Relaxed surfaces of Mg10Bi2Te7 (P21)

Miller indices refer to the conventional cell with roughly a = 12.3 Å, b = 7.5 Å, c = 13.8 Å, beta = 101.9°. A slab's termination, or an adsorbate's site, needn't be the most stable one. Unless it was free, the lattice is the bulk crystal's, which may come from another functional.

A (100) slab (4 Bi, 20 Mg and 14 Te atoms), relaxed in r2SCAN+rVV10:
38
Lattice="7.4847 0 0 0 13.7216 0 0 0 24.0416" pbc="T T F"
Te 0.699 12.38 6.979
Te 0.663 7.978 7.106
Te 0.294 3.408 7.599
Mg 2.947 3.363 8.161
Mg 3.111 7.992 8.157
Mg 3.096 12.438 8.165
Mg 7.358 0.745 8.491
Bi 4.481 1.081 8.538
Mg 0.028 10.239 8.595
Te 4.653 10.2 8.631
Mg 7.318 5.926 8.671
Te 4.446 5.663 8.784
Mg 5.981 3.04 10.068
Mg 3.756 10.267 11.241
Mg 3.519 1.062 11.285
Te 0.667 1.165 11.251
Te 0.77 5.724 11.323
Bi 0.887 10.402 11.354
Mg 3.591 5.657 11.51
Mg 7.333 8.064 12.532
Bi 4.63 3.319 12.688
Te 4.512 7.997 12.719
Mg 0.014 3.455 12.8
Te 4.41 12.557 12.791
Mg 7.261 12.66 12.756
Mg 2.238 10.682 13.973
Te 0.703 8.059 15.258
Te 0.91 3.522 15.41
Mg 3.771 3.483 15.446
Mg 3.575 7.796 15.37
Bi 0.738 12.64 15.504
Mg 3.616 12.977 15.551
Mg 6.838 1.284 15.876
Mg 6.853 5.73 15.884
Mg 6.689 10.359 15.88
Te 4.036 10.313 16.442
Te 4.406 5.744 16.936
Te 4.441 1.341 17.062

A (10-1) slab (8 Bi, 40 Mg and 28 Te atoms), relaxed in r2SCAN+rVV10:
76
Lattice="7.4847 0 0 0 16.4784 0 0 0 34.5744" pbc="T T F"
Te 4.414 9.477 7.032
Te 0.674 12.277 7.905
Mg 6.863 9.89 8.134
Mg 3.17 11.401 8.489
Te 4.008 4.967 8.852
Mg 3.622 7.752 8.963
Bi 0.69 7.581 9.082
Mg 6.668 5.244 9.393
Te 4.276 0.448 9.492
Mg 6.761 0.647 10.468
Mg 3.488 2.823 10.55
Te 0.622 3.054 10.454
Mg 7.332 12.652 10.471
Bi 4.454 12.549 10.699
Mg 2.215 6.085 11.056
Mg 3.48 15.113 11.415
Te 0.652 15.094 11.701
Te 4.361 8.049 11.798
Mg 7.211 8.248 11.767
Mg 3.388 10.591 12.596
Te 0.569 10.829 12.594
Te 4.509 3.582 13.063
Mg 7.332 3.704 13.123
Mg 5.624 12.804 13.251
Bi 0.825 6.297 13.599
Mg 3.675 6.184 13.927
Te 4.521 15.555 14.107
Mg 7.354 15.732 14.323
Te 0.856 1.747 14.88
Mg 3.652 1.691 14.903
Bi 4.475 11.143 15.21
Mg 7.34 11.047 15.348
Te 0.694 13.679 15.991
Mg 3.503 13.658 16.039
Mg 0.064 6.746 16.302
Te 4.74 6.707 16.425
Mg 3.736 9.21 17.106
Te 0.932 9.263 17.166
Te 4.675 2.306 17.409
Mg 7.479 2.359 17.468
Te 0.997 4.862 18.15
Mg 3.806 4.823 18.273
Mg 7.245 14.39 18.536
Te 4.437 14.368 18.584
Mg 3.598 0.522 19.226
Bi 0.733 0.426 19.364
Te 4.599 9.822 19.695
Mg 7.395 9.878 19.672
Mg 3.612 12.315 20.251
Te 0.779 12.493 20.467
Mg 7.418 5.385 20.647
Bi 4.567 5.272 20.976
Mg 1.881 15.244 21.323
Mg 3.59 7.865 21.451
Te 0.767 7.987 21.511
Te 4.311 0.74 21.981
Mg 7.13 0.978 21.979
Mg 3.468 3.321 22.808
Te 0.618 3.52 22.777
Te 4.394 12.954 22.874
Mg 7.223 12.935 23.16
Mg 5.957 5.484 23.518
Bi 0.711 15.499 23.875
Mg 7.231 8.746 24.025
Te 4.364 8.515 24.121
Mg 3.019 10.922 24.106
Mg 3.589 15.395 24.103
Te 0.534 11.121 25.082
Mg 2.925 6.325 25.181
Bi 4.433 3.988 25.493
Mg 7.364 3.817 25.612
Te 0.265 6.602 25.723
Mg 6.912 0.168 26.085
Mg 3.121 1.679 26.44
Te 4.417 15.771 26.669
Te 0.672 2.092 27.543

A (001) slab (4 Bi, 20 Mg and 14 Te atoms), relaxed in r2SCAN+rVV10:
38
Lattice="7.4847 0 0 0 12.3168 0 0 0 27.0757" pbc="T T F"
Te 0.711 0.787 7.457
Te 4.631 10.377 7.691
Mg 7.366 10.567 7.774
Mg 3.231 0.412 8.39
Te 4.384 5.831 8.465
Mg 6.917 6.138 9.257
Te 0.836 8.505 9.321
Mg 3.685 8.313 9.467
Mg 7.256 1.632 9.99
Mg 5.382 11.261 10.341
Bi 4.424 1.572 10.641
Te 0.789 4.168 10.577
Mg 3.608 4.31 10.635
Mg 7.336 9.182 11.987
Bi 4.454 9.275 12.038
Te 0.533 11.943 11.97
Mg 3.31 11.927 12.559
Mg 7.326 4.861 13.113
Te 4.538 4.951 13.215
Te 0.796 7.366 13.861
Mg 3.584 7.456 13.963
Mg 7.052 0.39 14.517
Bi 0.711 3.042 15.038
Te 4.276 0.374 15.106
Mg 3.594 3.135 15.088
Mg 7.351 8.007 16.441
Bi 0.681 10.744 16.434
Te 4.531 8.149 16.499
Mg 1.64 1.056 16.735
Mg 3.514 10.685 17.086
Mg 7.427 4.004 17.608
Te 4.578 3.812 17.754
Mg 3.174 6.179 17.819
Te 0.642 6.486 18.611
Mg 6.973 11.905 18.686
Mg 3.624 1.75 19.301
Te 0.889 1.94 19.385
Te 4.453 11.53 19.619

A (101) slab (8 Bi, 40 Mg and 28 Te atoms), relaxed in r2SCAN+rVV10 with the first 42 atoms held:
76
Lattice="7.4847 0 0 0 20.2098 0 0 0 32.1689" pbc="T T F"
Mg 7.151 6.766 11.717
Te 4.34 6.86 11.833
Te 0.597 4.15 12.146
Mg 3.408 4.244 12.263
Mg 7.276 18.899 12.726
Mg 5.527 1.43 12.817
Bi 4.41 19.064 12.884
Te 0.829 16.359 13.036
Mg 3.622 16.365 13.077
Mg 7.225 11.168 13.571
Te 4.418 11.056 13.661
Te 0.73 8.473 13.817
Mg 3.57 8.411 14.026
Te 0.502 0.608 14.714
Bi 4.373 3.159 14.692
Mg 7.241 3.361 14.742
Mg 3.31 0.486 15.018
Mg 7.346 15.301 15.419
Te 4.545 15.214 15.452
Te 0.765 12.67 15.722
Mg 3.557 12.636 15.786
Te 4.507 7.539 16.447
Mg 7.3 7.574 16.383
Mg 3.604 4.909 16.75
Te 0.803 4.996 16.716
Mg 7.053 19.724 17.151
Mg 3.499 16.848 17.427
Bi 0.631 17.051 17.477
Te 4.244 19.602 17.455
Mg 7.312 11.799 18.142
Te 4.472 11.737 18.352
Te 0.676 9.154 18.508
Mg 3.483 9.042 18.598
Mg 7.364 3.845 19.092
Te 4.571 3.851 19.133
Bi 0.668 1.146 19.285
Mg 3.533 1.311 19.443
Mg 1.785 18.779 19.352
Mg 7.151 15.966 19.906
Te 4.34 16.059 20.023
Te 0.597 13.35 20.336
Mg 3.408 13.444 20.452
Te 4.386 6.187 7.086
Te 0.621 3.35 7.47
Mg 6.911 5.735 7.974
Mg 3.102 4.106 8.217
Mg 3.594 7.745 9.189
Te 4.018 10.519 9.199
Bi 0.674 7.874 9.261
Mg 6.682 10.261 9.614
Mg 7.35 2.483 9.951
Te 4.411 2.531 10.159
Te 0.4 20.019 10.245
Mg 3.002 0.138 10.849
Te 4.36 15.014 10.765
Bi 0.691 12.166 11.076
Mg 1.972 9.605 11.158
Mg 3.583 12.442 11.256
Mg 6.893 14.585 11.499
Mg 3.151 5.625 20.67
Mg 7.325 7.768 20.913
Mg 5.714 10.605 21.011
Bi 4.434 8.044 21.093
Mg 6.744 20.072 21.319
Te 0.618 5.196 21.404
Te 4.143 0.191 21.924
Te 0.669 17.679 22.01
Mg 3.607 17.727 22.218
Mg 2.94 9.949 22.555
Bi 4.416 12.336 22.908
Te 0.276 9.69 22.97
Mg 7.337 12.465 22.98
Mg 6.845 16.103 23.952
Mg 3.169 14.474 24.195
Te 4.364 16.86 24.699
Te 0.644 14.022 25.083

A (102) slab (8 Bi, 40 Mg and 28 Te atoms), relaxed in r2SCAN+rVV10 with the first 33 atoms held:
76
Lattice="7.4847 0 0 0 30.5286 0 0 0 25.8995" pbc="T T F"
Te 0.829 14.941 10.743
Mg 1.785 7.908 10.757
Mg 3.622 14.958 10.781
Mg 7.3 26.846 10.903
Te 4.507 26.829 10.974
Te 0.502 19.687 11.163
Mg 7.312 0.859 11.464
Mg 3.31 19.651 11.489
Te 4.472 0.855 11.683
Te 0.803 24.452 11.915
Mg 7.151 5.346 12.046
Mg 3.604 24.376 11.971
Te 4.34 5.468 12.133
Te 0.676 28.937 12.526
Mg 3.483 28.853 12.643
Mg 7.225 10.085 12.651
Te 4.418 10.001 12.768
Te 0.597 2.942 13.161
Mg 3.408 3.064 13.248
Mg 7.346 14.562 13.323
Te 4.545 14.487 13.378
Te 0.73 7.554 13.611
Mg 3.57 7.551 13.829
Mg 7.053 19.287 13.805
Te 4.244 19.251 14.131
Te 0.765 12.109 14.32
Mg 3.557 12.092 14.391
Mg 5.527 0.501 14.537
Mg 7.364 23.98 14.513
Te 4.571 23.997 14.551
Mg 3.499 16.591 14.842
Bi 0.631 16.799 14.836
Mg 7.276 28.365 15.185
Te 4.344 29.644 7.244
Te 4.277 3.55 7.693
Mg 6.903 29.321 8.041
Te 0.626 26.921 8.26
Mg 6.794 3.45 8.581
Te 3.91 8.23 8.65
Mg 3.172 27.715 8.731
Te 0.736 1.098 8.874
Mg 3.602 1.191 8.904
Te 4.3 12.993 8.956
Mg 6.573 8.152 9.077
Mg 3.497 5.543 9.392
Bi 0.591 5.755 9.359
Mg 5.564 19.903 9.499
Bi 4.112 17.543 9.56
Mg 6.808 12.813 9.848
Bi 0.623 10.374 9.946
Mg 3.519 10.636 10.1
Bi 4.119 22.189 10.192
Mg 6.678 17.163 10.608
Mg 6.711 22.275 11.268
Mg 2.948 21.757 14.565
Mg 3.062 26.132 15.447
Bi 4.363 28.577 15.353
Bi 0.409 21.36 15.692
Bi 4.325 2.675 15.937
Mg 7.225 2.913 15.898
Mg 1.977 19.04 15.988
Mg 2.824 0.279 16.209
Te 0.545 25.978 16.319
Mg 7.303 7.331 16.383
Te 4.431 7.366 16.441
Te 0.161 0.224 16.654
Mg 3.024 4.989 16.694
Mg 7.249 11.852 16.967
Te 4.36 11.987 17.058
Mg 6.722 15.891 17.115
Mg 3.03 9.594 17.312
Te 0.499 4.944 17.564
Te 4.106 16.716 17.565
Mg 2.875 14.278 17.772
Te 0.477 9.412 18.054
Te 0.36 13.952 18.68

A (20-1) slab (8 Bi, 40 Mg and 28 Te atoms), relaxed in r2SCAN+rVV10:
76
Lattice="7.4847 0 0 0 27.7116 0 0 0 25.965" pbc="T T F"
Te 0.663 5.446 6.958
Bi 4.529 2.432 7.378
Mg 7.292 2.942 7.6
Mg 3.218 4.902 7.609
Bi 0.795 24.886 7.744
Te 4.433 21.825 7.85
Mg 3.559 24.41 8.063
Mg 7.014 22.454 8.353
Te 4.446 14.261 8.565
Te 0.689 17.214 8.579
Te 0.714 9.366 8.912
Mg 3.257 16.604 9.222
Mg 7.431 6.757 9.307
Mg 6.953 14.915 9.373
Te 4.507 6.563 9.601
Te 0.782 1.426 9.731
Mg 3.566 1.141 9.825
Mg 5.189 3.769 9.802
Mg 3.103 8.935 10.02
Te 4.505 26.215 9.982
Mg 7.289 26.526 9.98
Mg 3.651 21.059 10.391
Mg 1.466 23.972 10.355
Te 0.766 21.155 10.597
Te 4.518 18.468 10.84
Mg 7.34 18.451 10.89
Mg 3.619 13.295 11.018
Mg 7.373 10.645 11.198
Te 0.806 13.314 11.176
Te 4.582 10.692 11.466
Te 0.699 5.444 11.734
Mg 7.403 2.702 12.08
Mg 3.491 5.304 12.137
Bi 4.511 2.615 12.219
Mg 3.632 25.375 12.537
Te 4.448 22.623 12.611
Bi 0.737 25.456 12.568
Mg 7.244 22.759 12.799
Mg 3.501 17.306 13.166
Bi 4.48 14.609 13.397
Mg 7.375 14.69 13.428
Te 0.706 17.442 13.354
Bi 0.769 9.739 13.746
Mg 7.234 7.05 13.828
Mg 3.66 9.652 13.885
Te 4.441 6.91 14.231
Te 0.839 1.662 14.499
Mg 3.631 1.709 14.767
Te 4.549 26.751 14.789
Mg 7.361 26.77 14.947
Te 0.776 21.597 15.125
Mg 3.597 21.615 15.075
Te 4.508 18.91 15.368
Mg 5.209 16.093 15.61
Mg 7.393 19.007 15.574
Mg 6.845 3.419 15.945
Mg 3.546 13.539 15.985
Te 0.763 13.85 15.983
Mg 7.308 11.212 16.14
Mg 1.447 8.585 16.163
Te 4.524 10.927 16.234
Te 0.764 5.79 16.364
Mg 3.211 25.15 16.593
Mg 3.689 5.597 16.658
Mg 7 23.462 16.743
Te 4.456 2.988 17.053
Te 4.432 22.851 17.386
Te 0.703 25.804 17.4
Mg 3.272 17.611 17.612
Mg 7.301 15.655 17.902
Te 0.691 18.24 18.115
Bi 4.537 15.179 18.221
Mg 6.96 7.451 18.356
Mg 3.549 9.412 18.365
Bi 0.787 9.922 18.587
Te 4.405 6.908 19.007

A (10-2) slab (8 Bi, 40 Mg and 28 Te atoms), relaxed in r2SCAN+rVV10 with the first 30 atoms held:
76
Lattice="7.4847 0 0 0 25.6553 0 0 0 27.9376" pbc="T T F"
Te 4.472 4.94 11.653
Mg 1.785 12.446 11.658
Mg 7.312 5.123 11.773
Mg 3.604 23.604 12.027
Te 0.803 23.611 12.12
Te 4.418 9.628 12.352
Mg 7.225 9.682 12.485
Te 0.597 2.576 12.627
Mg 3.408 2.437 12.683
Te 4.244 14.026 12.992
Mg 7.053 14.281 13.196
Mg 3.557 7.139 13.253
Te 0.765 7.19 13.305
Mg 7.276 18.756 13.681
Bi 4.41 18.558 13.793
Bi 0.668 11.768 14.145
Mg 3.533 11.57 14.257
Te 4.507 23.136 14.633
Mg 3.31 16.045 14.741
Mg 7.3 23.187 14.685
Te 0.502 16.301 14.946
Te 4.34 2.095 15.311
Mg 7.151 2.234 15.255
Mg 3.483 20.644 15.452
Te 0.676 20.698 15.585
Te 4.545 6.715 15.818
Mg 7.346 6.722 15.911
Mg 3.57 25.203 16.165
Mg 5.527 17.88 16.28
Te 0.73 25.386 16.285
Bi 4.434 3.365 7.203
Mg 7.217 3.164 7.67
Te 4.31 8.017 7.927
Te 0.54 0.613 8.218
Mg 3.185 1.086 8.474
Mg 3.572 5.53 8.871
Mg 6.808 7.79 8.854
Te 3.892 12.508 8.929
Te 0.724 5.431 9.099
Te 4.237 17.261 9.243
Mg 6.524 12.497 9.519
Mg 3.47 9.904 9.711
Te 0.571 10.096 9.791
Mg 5.143 2.841 9.905
Te 4.339 21.729 10.128
Mg 6.674 17.081 10.308
Bi 0.537 14.667 10.436
Mg 3.433 14.899 10.351
Mg 7.339 0.373 10.934
Mg 6.871 21.572 10.942
Bi 4.435 0.398 10.977
Te 0.755 19.2 11.134
Mg 3.62 19.238 11.083
Te 4.497 11.127 16.804
Mg 7.362 11.089 16.854
Bi 0.693 4.273 16.961
Mg 3.597 4.298 17.003
Mg 3.129 8.754 16.996
Bi 4.28 15.659 17.502
Mg 2.932 13.245 17.63
Mg 7.176 15.427 17.587
Te 0.597 8.597 17.809
Mg 1.401 1.83 18.033
Te 4.314 20.231 18.146
Mg 7.212 20.422 18.226
Mg 2.782 17.829 18.418
Te 0.494 13.065 18.694
Te 4.467 24.895 18.838
Te 0.15 17.818 19.008
Mg 3.065 22.536 19.084
Mg 7.314 24.796 19.067
Mg 6.928 3.585 19.464
Te 4.282 4.057 19.719
Te 0.568 22.309 20.011
Mg 3.475 1.507 20.267
Bi 0.691 1.306 20.735
